Relaxed structures from a DFT study of N on O's site next to a vacancy of O in HfZrO4 (Pc)

They can include metastable forms and reference structures, such as a clean host or a free molecule. Learned potentials proposed many of the starting structures, and made any amorphous part.

A periodic cell (Hf24NO94Zr24, charge -1), relaxed in DD-r2SCAN (20.5% exact exchange):
143
Lattice="-5.2573 -10.0683 5.0593 -5.2122 5.0342 -10.1186 5.2723 -5.0342 -10.1186" pbc="T T T"
Zr -0.116 -1.177 -17.708
O -1.347 -4.846 -16.434
O -1.337 0.188 -16.431
O -0.665 -2.184 -15.886
Hf -2.393 -6.206 -15.161
Hf 0.22 -3.869 -15.175
Hf -2.393 -1.171 -15.191
O -3.788 -5.223 -13.912
O -1.163 -4.839 -13.909
O -3.791 -0.193 -13.949
O -1.168 0.186 -13.915
O -4.526 -7.915 -13.353
O -1.905 -7.205 -13.373
O -4.517 -2.876 -13.353
O 0.731 -2.859 -13.391
O -1.9 -2.157 -13.37
Zr -2.743 1.175 -12.658
Zr -2.736 -8.884 -12.637
Zr -5.367 -6.214 -12.641
Zr -0.076 -6.176 -12.589
Zr -2.736 -3.858 -12.641
Zr 2.469 -3.898 -12.594
Zr -0.117 -1.189 -12.638
O -3.991 -10.265 -11.375
O -1.372 -9.902 -11.372
O -3.998 -5.222 -11.368
O -1.4 -4.858 -11.367
O 3.932 -4.816 -11.374
O -3.985 -0.186 -11.393
O -1.371 0.203 -11.376
N 1.278 -5.232 -11.294
O -3.317 -7.892 -10.825
O -0.716 -7.255 -10.824
O -5.926 -7.212 -10.818
O -3.309 -2.851 -10.824
O 1.924 -2.775 -10.847
O -5.926 -2.179 -10.824
O -0.692 -2.17 -10.845
O -3.305 2.18 -10.83
Hf -2.419 -11.257 -10.098
Hf -5.043 -8.907 -10.122
Hf 0.208 -8.907 -10.119
Hf -2.416 -6.215 -10.114
Hf 2.789 -6.16 -10.131
Hf -5.038 -3.862 -10.115
Hf 0.231 -3.877 -10.114
Hf -2.412 -1.17 -10.128
Hf -5.044 1.178 -10.129
O -3.803 -10.25 -8.859
O -1.181 -9.878 -8.853
O -3.785 -5.211 -8.852
O -1.132 -4.88 -8.858
O -6.413 -4.848 -8.852
O 4.037 -4.837 -8.864
O -3.804 -0.187 -8.869
O -6.427 0.197 -8.861
O -1.179 0.179 -8.86
O -1.903 -12.227 -8.29
O -4.537 -7.903 -8.305
O 0.716 -7.893 -8.322
O -7.153 -7.189 -8.29
O -1.928 -7.198 -8.29
O 3.295 -7.162 -8.259
O -4.525 -2.87 -8.302
O 0.729 -2.898 -8.283
O -7.147 -2.16 -8.308
O -1.898 -2.172 -8.318
O -4.541 2.16 -8.311
Zr -0.142 -11.255 -7.581
Zr -2.764 -8.893 -7.584
Zr 2.486 -8.885 -7.584
Zr -5.37 -6.209 -7.578
Zr -0.146 -6.228 -7.577
Zr -7.992 -3.857 -7.584
Zr -2.749 -3.853 -7.579
Zr 2.499 -3.866 -7.623
Zr -5.378 -1.175 -7.59
Zr -0.127 -1.19 -7.589
Zr -2.759 1.174 -7.591
O 1.255 -5.221 -6.383
O 1.243 -10.251 -6.314
O -4.012 -10.227 -6.318
O -1.378 -9.864 -6.313
O -9.223 -5.226 -6.317
O -4.002 -5.215 -6.309
O -6.617 -4.84 -6.311
O -1.382 -4.844 -6.313
O -3.999 -0.193 -6.326
O -1.38 0.182 -6.322
O -3.321 -7.879 -5.757
O 1.919 -7.888 -5.761
O -5.938 -7.205 -5.761
O -8.559 -2.852 -5.768
O -3.317 -2.853 -5.766
O -5.938 -2.179 -5.773
O -0.702 -2.186 -5.776
O -3.318 2.174 -5.78
O -0.682 -12.226 -5.743
O -0.691 -7.203 -5.729
O 1.919 -2.861 -5.734
Hf 0.195 -13.93 -5.06
Hf -2.425 -11.219 -5.054
Hf -5.059 -8.893 -5.055
Hf 0.193 -8.9 -5.05
Hf -7.676 -6.201 -5.06
Hf 0.198 -3.868 -5.077
Hf -2.429 -1.166 -5.055
Hf -2.435 -6.197 -5.047
Hf -5.053 -3.853 -5.041
O -3.821 -10.255 -3.797
O -1.194 -9.857 -3.787
O -9.065 -5.219 -3.801
O -3.819 -5.218 -3.792
O -6.439 -4.853 -3.796
O -1.194 -4.842 -3.8
O -3.818 -0.184 -3.816
O -1.191 0.17 -3.801
O -7.169 -7.203 -3.252
O -1.923 -12.2 -3.247
O -4.549 -7.911 -3.238
O -1.936 -7.184 -3.227
O -4.541 -2.871 -3.233
O 0.692 -2.883 -3.244
O -1.922 -2.16 -3.244
Zr -2.772 -8.89 -2.517
Zr -5.398 -6.216 -2.522
Zr -0.152 -6.212 -2.533
Zr -2.773 -3.845 -2.512
Zr -0.145 -1.181 -2.519
O -4.02 -10.262 -1.255
O -4.017 -5.243 -1.257
O -1.39 -4.852 -1.258
O -1.401 -9.88 -1.249
O -3.333 -7.896 -0.695
O -5.955 -7.226 -0.704
O -3.317 -2.899 -0.676
O -0.717 -2.172 -0.707
Hf -2.448 -11.251 0.005
Hf -5.072 -8.907 0.01
Hf -2.45 -6.203 0.001
O -3.825 -10.258 1.263
O -3.834 -5.228 1.266
O -4.556 -7.915 1.82

A periodic cell (Hf24NO94Zr24, charge +1), relaxed in r2SCAN:
143
Lattice="-5.2808 -10.1022 5.078 -5.2348 5.0511 -10.1561 5.2962 -5.0511 -10.1561" pbc="T T T"
Zr -0.125 -1.186 -17.796
O -1.359 -4.862 -16.472
O -1.358 0.196 -16.507
O -0.667 -2.188 -15.958
Hf -2.396 -6.232 -15.203
Hf 0.215 -3.879 -15.249
Hf -2.4 -1.161 -15.238
O -3.787 -0.193 -13.966
O -1.167 0.184 -13.978
O -3.783 -5.23 -13.947
O -1.13 -4.855 -13.93
O 0.795 -2.868 -13.452
O -4.543 -7.928 -13.437
O -1.893 -7.219 -13.398
O -4.521 -2.875 -13.402
O -1.881 -2.177 -13.434
Zr 2.56 -3.985 -12.852
Zr -2.753 -8.921 -12.706
Zr -2.744 -3.864 -12.68
Zr -0.102 -1.209 -12.721
Zr -2.736 1.17 -12.687
Zr -5.357 -6.254 -12.646
Zr -0.059 -6.182 -12.616
O 3.949 -4.851 -11.473
O -4.013 -10.309 -11.421
O -1.381 -9.898 -11.4
O -4.028 -5.233 -11.386
O -1.449 -4.909 -11.377
N 1.322 -4.921 -11.392
O -3.993 -0.187 -11.416
O -1.33 0.169 -11.419
O -3.34 -7.923 -10.884
O -3.3 -2.858 -10.857
O -5.958 -2.192 -10.872
O -0.606 -2.241 -10.929
O -3.322 2.19 -10.875
O -5.952 -7.247 -10.847
O -0.68 -7.218 -10.814
Hf -2.435 -11.289 -10.156
Hf -5.063 -8.949 -10.159
Hf 2.799 -6.141 -10.194
Hf -2.4 -1.18 -10.159
Hf -5.061 1.188 -10.161
Hf 0.201 -8.924 -10.142
Hf -2.471 -6.272 -10.131
Hf 0.038 -3.968 -10.09
Hf -5.067 -3.869 -10.144
O -3.816 -10.286 -8.89
O -1.179 -9.935 -8.878
O -3.831 -5.257 -8.869
O -6.447 -4.859 -8.882
O 4.038 -4.829 -8.918
O -3.782 -0.2 -8.906
O -6.436 0.191 -8.883
O -1.148 0.161 -8.897
O 1.397 -5.273 -8.828
O -1.231 -4.928 -8.834
O 0.853 -2.785 -8.57
O -1.849 -2.233 -8.391
O -1.925 -12.271 -8.334
O -4.548 -7.953 -8.323
O 0.702 -7.972 -8.305
O -1.923 -7.262 -8.318
O -7.186 -7.226 -8.342
O 3.33 -7.208 -8.345
O -4.538 -2.879 -8.341
O -7.185 -2.168 -8.347
O -4.556 2.162 -8.34
Zr -0.147 -11.293 -7.608
Zr -2.764 -8.943 -7.612
Zr 2.513 -8.917 -7.616
Zr -0.131 -6.279 -7.572
Zr -5.408 -6.243 -7.61
Zr -8.029 -3.865 -7.611
Zr -2.786 -3.888 -7.6
Zr 2.49 -3.866 -7.621
Zr -5.401 -1.187 -7.615
Zr -0.099 -1.185 -7.63
Zr -2.763 1.181 -7.622
O -4.025 -0.194 -6.361
O -1.383 0.17 -6.367
O -3.935 -10.429 -6.288
O 1.246 -10.312 -6.316
O -1.324 -9.862 -6.31
O -4.035 -5.258 -6.316
O -9.269 -5.244 -6.336
O 1.241 -5.222 -6.32
O -6.662 -4.865 -6.326
O -1.405 -4.876 -6.317
O -0.702 -2.231 -5.861
O -0.944 -12.368 -5.803
O -3.323 -7.955 -5.775
O 1.939 -7.898 -5.796
O -5.97 -7.258 -5.781
O -3.354 -2.871 -5.808
O -8.669 -2.823 -5.796
O 1.903 -2.832 -5.846
O -5.993 -2.21 -5.806
O -3.32 2.163 -5.786
O -0.693 -7.225 -5.738
Hf 0.182 -13.988 -5.101
Hf -5.059 -8.93 -5.072
Hf 0.25 -8.901 -5.076
Hf -7.711 -6.23 -5.076
Hf -2.455 -6.226 -5.06
Hf -5.087 -3.873 -5.058
Hf 0.182 -3.893 -5.067
Hf -2.425 -1.211 -5.134
Hf -2.338 -11.083 -4.955
O -3.819 -0.24 -3.876
O -1.18 0.142 -3.864
O -3.802 -10.217 -3.759
O -1.171 -9.879 -3.794
O -9.125 -5.239 -3.828
O -3.83 -5.22 -3.798
O -6.475 -4.862 -3.806
O -1.196 -4.863 -3.804
O -4.579 -7.904 -3.262
O -7.207 -7.215 -3.257
O -4.571 -2.859 -3.255
O 0.72 -2.891 -3.279
O -1.912 -2.177 -3.302
O -1.909 -12.242 -3.246
O -1.941 -7.198 -3.239
Zr -2.787 -8.857 -2.47
Zr -5.421 -6.215 -2.525
Zr -0.142 -6.222 -2.531
Zr -2.79 -3.841 -2.531
Zr -0.122 -1.202 -2.532
O -4.05 -10.278 -1.24
O -1.417 -9.915 -1.246
O -4.035 -5.218 -1.245
O -1.401 -4.843 -1.249
O -3.364 -7.888 -0.688
O -5.988 -7.239 -0.712
O -3.387 -2.791 -0.738
O -0.732 -2.18 -0.719
Hf -2.464 -11.276 0.004
Hf -5.093 -8.92 -0.001
Hf -2.45 -6.198 0.008
O -3.835 -10.283 1.271
O -3.84 -5.242 1.274
O -4.602 -7.945 1.833

A periodic cell (Hf24NO94Zr24, net moment 1 μB), relaxed in r2SCAN:
143
Lattice="-5.2808 -10.1022 5.078 -5.2348 5.0511 -10.1561 5.2962 -5.0511 -10.1561" pbc="T T T"
Zr -0.103 -1.178 -17.769
O -1.366 -4.861 -16.487
O -1.363 0.172 -16.49
O -0.675 -2.188 -15.927
Hf -2.419 -6.236 -15.232
Hf 0.213 -3.882 -15.231
Hf -2.421 -1.181 -15.237
O -3.804 -5.244 -13.963
O -1.172 -4.853 -13.959
O -3.818 -0.22 -13.955
O -1.209 0.242 -13.955
O -4.539 -7.938 -13.418
O -1.904 -7.217 -13.404
O -4.546 -2.895 -13.422
O 0.724 -2.884 -13.41
O -1.912 -2.155 -13.406
Zr -2.754 -8.921 -12.69
Zr -5.382 -6.23 -12.714
Zr -0.125 -6.225 -12.687
Zr -2.768 -3.865 -12.675
Zr 2.512 -3.869 -12.691
Zr -0.128 -1.185 -12.696
Zr -2.783 1.104 -12.666
O -4.013 -10.286 -11.417
O -1.382 -9.911 -11.407
O -4.025 -5.255 -11.397
O 1.262 -5.242 -11.407
O -1.378 -4.862 -11.406
O 3.903 -4.864 -11.417
O -4.011 -0.186 -11.415
O -1.384 0.16 -11.404
O -3.331 -7.909 -10.858
O -5.995 -7.255 -10.902
O -0.688 -7.24 -10.856
O -3.327 -2.867 -10.862
O 1.948 -2.863 -10.865
O -5.954 -2.208 -10.85
O -0.68 -2.197 -10.86
O -3.321 2.18 -10.866
Hf -2.439 -11.271 -10.154
Hf -5.081 -8.909 -10.167
Hf 0.203 -8.927 -10.152
Hf -2.427 -6.224 -10.153
Hf 2.845 -6.221 -10.148
Hf -5.11 -3.934 -10.103
Hf 0.213 -3.881 -10.148
Hf -2.435 -1.201 -10.147
Hf -5.069 1.176 -10.143
O -3.838 -10.285 -8.894
O -1.187 -9.915 -8.893
O -3.764 -5.219 -8.871
O 1.467 -5.237 -8.879
N -6.491 -5.036 -8.876
O -1.161 -4.865 -8.881
O 4.095 -4.858 -8.889
O -3.817 -0.197 -8.891
O -6.45 0.183 -8.881
O -1.184 0.194 -8.889
O -4.62 -7.92 -8.358
O -1.926 -12.265 -8.334
O 0.708 -7.939 -8.333
O -1.934 -7.217 -8.33
O 3.349 -7.221 -8.334
O -4.554 -2.893 -8.311
O 0.716 -2.883 -8.328
O -7.179 -2.187 -8.331
O -1.915 -2.161 -8.335
O -4.555 2.164 -8.336
Zr -7.995 -3.943 -7.655
Zr -0.128 -11.298 -7.625
Zr -2.785 -8.917 -7.622
Zr 2.499 -8.926 -7.617
Zr -5.34 -6.178 -7.576
Zr -0.128 -6.234 -7.61
Zr -2.748 -3.854 -7.6
Zr 2.509 -3.856 -7.601
Zr -5.402 -1.191 -7.607
Zr -0.136 -1.178 -7.625
Zr -2.77 1.182 -7.616
O -1.402 -9.909 -6.356
O -9.267 -5.254 -6.351
O -4.034 -10.283 -6.346
O 1.237 -10.294 -6.337
O -4 -5.209 -6.31
O 1.241 -5.24 -6.327
O -1.379 -4.856 -6.326
O -6.633 -4.845 -6.281
O -4.022 -0.185 -6.335
O -1.388 0.19 -6.338
O -0.699 -12.291 -5.79
O -3.358 -7.889 -5.805
O 1.925 -7.91 -5.792
O -6.012 -7.272 -5.834
O -0.709 -7.242 -5.785
O -8.589 -2.869 -5.775
O 1.944 -2.877 -5.755
O -3.329 -2.848 -5.773
O -5.954 -2.169 -5.76
O -0.693 -2.183 -5.787
O -3.341 2.193 -5.785
Hf 0.211 -13.976 -5.09
Hf -2.443 -11.274 -5.094
Hf -5.092 -8.93 -5.09
Hf 0.186 -8.932 -5.09
Hf -7.707 -6.23 -5.075
Hf -2.436 -6.213 -5.076
Hf -5.074 -3.856 -5.05
Hf 0.204 -3.868 -5.072
Hf -2.441 -1.165 -5.075
O -3.837 -10.29 -3.833
O -1.204 -9.911 -3.842
O -9.093 -5.244 -3.815
O -3.821 -5.235 -3.8
O -6.455 -4.864 -3.789
O -1.186 -4.853 -3.795
O -3.834 -0.194 -3.807
O -1.215 0.202 -3.811
O -1.944 -12.257 -3.268
O -4.577 -7.924 -3.285
O -7.201 -7.22 -3.26
O -1.938 -7.21 -3.267
O 0.779 -2.87 -3.256
O -1.911 -2.176 -3.263
O -4.561 -2.88 -3.235
Zr -2.798 -8.906 -2.576
Zr -0.163 -6.259 -2.524
Zr -5.415 -6.227 -2.526
Zr -2.775 -3.871 -2.521
Zr -0.153 -1.177 -2.546
O -4.036 -10.273 -1.288
O -1.407 -9.89 -1.322
O -4.041 -5.238 -1.25
O -1.409 -4.877 -1.243
O -3.361 -7.914 -0.728
O -5.993 -7.238 -0.705
O -3.344 -2.861 -0.694
O -0.715 -2.196 -0.713
Hf -2.466 -11.192 -0.084
Hf -5.102 -8.922 -0.001
Hf -2.455 -6.246 0.013
O -3.897 -10.341 1.235
O -3.846 -5.247 1.27
O -4.573 -7.951 1.805

A periodic cell (Hf24NO94Zr24, charge -1), relaxed in r2SCAN:
143
Lattice="-5.2808 -10.1022 5.078 -5.2348 5.0511 -10.1561 5.2962 -5.0511 -10.1561" pbc="T T T"
Zr -0.116 -1.18 -17.777
O -1.355 -4.862 -16.491
O -1.345 0.19 -16.489
O -0.668 -2.194 -15.944
Hf -2.402 -1.175 -15.251
Hf -2.401 -6.228 -15.219
Hf 0.223 -3.882 -15.234
O -3.799 -5.243 -13.963
O -1.162 -4.853 -13.959
O -3.803 -0.196 -14.003
O -1.169 0.189 -13.967
O -4.55 -7.944 -13.403
O -1.917 -7.227 -13.422
O -4.54 -2.888 -13.402
O 0.731 -2.872 -13.44
O -1.912 -2.162 -13.422
Zr -2.747 -8.914 -12.687
Zr -5.388 -6.234 -12.69
Zr -2.746 -3.87 -12.69
Zr -0.116 -1.192 -12.688
Zr -2.754 1.178 -12.709
Zr -0.073 -6.196 -12.636
Zr 2.482 -3.912 -12.642
O -4.012 -10.302 -11.414
O -1.381 -9.935 -11.411
O -4.018 -5.24 -11.406
O -1.407 -4.873 -11.406
O 3.948 -4.832 -11.414
O -4.005 -0.188 -11.432
O -1.38 0.206 -11.416
N 1.283 -5.251 -11.328
O -3.331 -7.916 -10.864
O -0.718 -7.281 -10.86
O -5.952 -7.239 -10.856
O -3.323 -2.858 -10.862
O 1.934 -2.784 -10.883
O -5.951 -2.189 -10.861
O -0.694 -2.178 -10.885
O -3.32 2.19 -10.869
Hf -5.064 -8.938 -10.162
Hf 0.211 -8.937 -10.16
Hf -2.425 -6.237 -10.154
Hf 2.805 -6.182 -10.173
Hf -5.058 -3.874 -10.155
Hf 0.232 -3.888 -10.153
Hf -2.42 -1.173 -10.169
Hf -5.064 1.181 -10.169
Hf -2.428 -11.296 -10.137
O -3.815 -10.287 -8.892
O -1.181 -9.909 -8.885
O -3.796 -5.231 -8.884
O -6.435 -4.862 -8.884
O -1.131 -4.895 -8.891
O 4.055 -4.849 -8.897
O -3.815 -0.191 -8.902
O -6.451 0.201 -8.893
O -1.18 0.182 -8.893
O 0.716 -7.922 -8.355
O -1.909 -2.178 -8.351
O -1.916 -12.267 -8.32
O -4.561 -7.932 -8.337
O -7.188 -7.21 -8.321
O -1.941 -7.221 -8.322
O 3.301 -7.179 -8.288
O -4.548 -2.881 -8.332
O 0.731 -2.911 -8.314
O -7.182 -2.164 -8.339
O -4.566 2.165 -8.343
Zr 2.513 -3.878 -7.654
Zr -0.142 -11.293 -7.612
Zr -2.775 -8.924 -7.615
Zr 2.499 -8.915 -7.615
Zr -0.146 -6.251 -7.609
Zr -5.391 -6.23 -7.609
Zr -8.025 -3.87 -7.615
Zr -2.759 -3.866 -7.609
Zr -5.401 -1.178 -7.621
Zr -0.126 -1.194 -7.621
Zr -2.771 1.178 -7.621
O 1.26 -5.239 -6.408
O -4.032 -10.262 -6.339
O 1.245 -10.286 -6.334
O -1.386 -9.896 -6.332
O -9.267 -5.245 -6.337
O -4.022 -5.233 -6.329
O -6.65 -4.855 -6.331
O -1.391 -4.86 -6.334
O -4.02 -0.194 -6.346
O -1.389 0.183 -6.343
O -0.686 -12.27 -5.762
O -3.336 -7.902 -5.776
O 1.928 -7.913 -5.779
O -5.964 -7.231 -5.779
O -8.598 -2.859 -5.788
O -3.332 -2.86 -5.785
O 1.928 -2.868 -5.752
O -5.964 -2.189 -5.793
O -0.705 -2.197 -5.796
O -3.332 2.183 -5.799
O -0.694 -7.229 -5.745
Hf 0.198 -13.977 -5.082
Hf -2.434 -11.257 -5.075
Hf -5.08 -8.922 -5.076
Hf 0.195 -8.93 -5.071
Hf -7.709 -6.222 -5.081
Hf -2.445 -6.218 -5.068
Hf -5.074 -3.866 -5.062
Hf 0.202 -3.882 -5.101
Hf -2.438 -1.17 -5.076
O -3.833 -10.292 -3.811
O -1.195 -9.887 -3.8
O -9.102 -5.239 -3.816
O -3.831 -5.239 -3.805
O -6.463 -4.867 -3.81
O -1.194 -4.855 -3.814
O -3.83 -0.188 -3.828
O -1.191 0.173 -3.815
O -1.935 -12.237 -3.258
O -4.573 -7.94 -3.25
O -7.206 -7.225 -3.264
O 0.691 -2.895 -3.258
O -1.934 -2.164 -3.257
O -1.949 -7.206 -3.239
O -4.565 -2.883 -3.246
Zr -2.783 -8.92 -2.529
Zr -5.421 -6.237 -2.534
Zr -0.152 -6.232 -2.546
Zr -2.785 -3.858 -2.525
Zr -0.144 -1.186 -2.532
O -4.041 -10.298 -1.257
O -1.41 -9.913 -1.25
O -4.038 -5.262 -1.258
O -1.399 -4.868 -1.26
O -3.348 -7.92 -0.695
O -5.982 -7.253 -0.704
O -3.332 -2.906 -0.678
O -0.72 -2.182 -0.707
Hf -2.457 -11.289 0.003
Hf -5.093 -8.937 0.007
Hf -2.46 -6.224 -0.002
O -3.837 -10.295 1.268
O -3.847 -5.249 1.271
O -4.58 -7.944 1.826
